Crystal record: ZnAl4Si (I41/amd)

This crystal was derived from PdAl4Si (I41/amd; itself a constructed crystal) by replacing Pd by Zn.

r2SCAN: meta-GGA DFT (our DFT code), gave the structure
PBEsol: plane-wave DFT (our DFT code), relaxed for itself

Computing times, on virtual CPUs of a shared Intel Xeon server
Method | k-points | One run
r2SCAN (our DFT code) | 7×7×7 | 1.7 min on 1 CPU
PBEsol (our DFT code) | 7×7×7 | 57 s on 1 CPU
mBEEF (VASP) | 7×7×7 | not given
LAK (VASP) | 7×7×7 | not given
HSE06 (our DFT code) | 7×7×7 | 76 s on 8 CPUs
One run is the wall time to compute the 12-atom cell from scratch, at fixed geometry with those k-points, plus any analysis of its bands, orbitals and charges, which differs between methods.

The resistivity is only the part that phonons cause in a perfect, ordered crystal, by the Boltzmann equation with harmonic phonons and no thermal expansion. In tests, half of 74 compounds measured 1.1 to 2 times r2SCAN's value, or 1.2 to 2.1 times PBEsol's, in part from their defects. A quarter measured more, carbides often several times as much, and a few about a third less than was computed. The mean over directions is the inverse of the mean conductivity, and is near a polycrystal's value.

The crystal is tetragonal (I41/amd). Its primitive cell in extended XYZ format, in Å:
12
Lattice="-2.9961 2.9961 5.9307 2.9961 -2.9961 5.9307 2.9961 2.9961 -5.9307" pbc="T T T"
Al 4.467 1.498 1.483
Al 1.525 1.498 1.483
Al 1.498 4.467 -1.483
Al 1.498 1.525 -1.483
Al -1.471 1.498 7.413
Al 1.471 1.498 7.413
Al 1.498 -1.471 4.448
Al 1.498 1.471 4.448
Si 0 0 0
Si 0 2.996 2.965
Zn 2.996 0 2.965
Zn 0 0 5.931

At 0 K, r2SCAN finds no imaginary vibration in a supercell of 96 atoms. In r2SCAN it is unstable against its elements.

Formation energy (eV/atom): r2SCAN gives 0.126, PBEsol gives 0.106
Volume per atom (Å³): r2SCAN gives 17.75, PBEsol gives 17.71
Resistivity from phonons at 300 K (mean over directions), in μΩ cm: r2SCAN gives 14.0

It has no band gap in r2SCAN, and the states at the Fermi level are mainly Al p and Al s. It has none in HSE06 either.